Relaxed structures: P63/mmc Ti(0001) on R-3m Ba3As2O8(0001)

4 cells of Ti(0001) on 1 of Ba3As2O8(0001), with [2-1-10] along [1-210]; the film is strained by −1.8% and −1.8% in the plane and +1.2% along its normal. The learned potential PET-MAD placed the film on the substrate, for up to three pairs of terminations. DFT then relaxed up to 6 Å on each side of the interface, with the rest of the substrate held and the rest of the film rigid, and the same atoms of each slab alone.

The interface (As6Ba9O24Ti20), relaxed in r2SCAN+rVV10:
59
Lattice="5.7519 0 0 -2.8759 4.9813 0 0 0 44.8" pbc="T T F"
Ba -2.872 4.979 6.994
O 2.861 0.076 7.422
O 4.256 2.444 7.429
O 1.511 2.469 7.432
As 2.876 1.66 8.022
Ba 0.002 3.325 9.509
O 2.876 4.978 9.451
O 2.876 1.651 9.718
As 0 0 11.143
O 0 1.603 11.7
O -1.488 4.18 11.7
O 1.488 4.18 11.7
Ba 2.876 1.66 12.268
Ba 0 3.321 13.915
O 1.388 0.801 14.483
O 4.364 0.801 14.483
O 2.876 3.378 14.483
As 0 0 15.062
O 0 3.321 16.493
Ba 2.876 1.66 16.625
O 0 0 16.757
As 0 3.321 18.188
O -1.388 2.519 18.767
O 1.388 2.519 18.767
O 0 4.924 18.767
Ba 0 0 19.336
Ba 2.876 1.66 20.982
O -1.381 4.13 21.432
O 0.02 1.706 21.545
O 1.406 4.118 21.608
As -0.023 3.323 22.055
O -0.234 3.357 23.712
O 2.751 1.681 23.776
Ba -2.73 4.946 23.808
As 2.925 1.641 25.461
O 4.327 0.84 26.014
O 1.573 0.835 26.135
O 2.953 3.226 26.104
Ba 0.083 3.293 26.178
Ti 1.459 0.766 28.297
Ti 4.455 0.769 28.326
Ti 2.959 3.363 28.294
Ti 0.074 3.297 28.858
Ti 2.951 1.637 30.611
Ti 0.071 1.578 30.8
Ti -1.421 4.16 30.804
Ti 1.562 4.159 30.798
Ti 1.511 0.807 33.122
Ti 4.387 0.807 33.122
Ti 0.073 3.298 33.122
Ti 2.949 3.298 33.122
Ti 0.072 1.637 35.508
Ti 2.948 1.637 35.508
Ti -1.366 4.128 35.508
Ti 1.51 4.128 35.508
Ti 1.502 0.808 37.703
Ti 4.378 0.808 37.703
Ti 0.064 3.299 37.703
Ti 2.94 3.299 37.703

The strained slab of P63/mmc Ti(0001) alone (Ti20), relaxed in r2SCAN+rVV10:
20
Lattice="5.7519 0 0 -2.8759 4.9813 0 0 0 22.4" pbc="T T F"
Ti 1.534 0.799 6.62
Ti 4.41 0.797 6.623
Ti 0.096 3.288 6.62
Ti 2.971 3.288 6.622
Ti 0.086 1.634 8.801
Ti 2.962 1.634 8.801
Ti -1.352 4.125 8.8
Ti 1.524 4.124 8.802
Ti 1.524 0.803 11.199
Ti 4.4 0.803 11.199
Ti 0.086 3.293 11.199
Ti 2.962 3.293 11.199
Ti 0.085 1.632 13.585
Ti 2.961 1.632 13.585
Ti -1.353 4.123 13.585
Ti 1.523 4.123 13.585
Ti 1.515 0.803 15.78
Ti 4.391 0.803 15.78
Ti 0.077 3.294 15.78
Ti 2.953 3.294 15.78
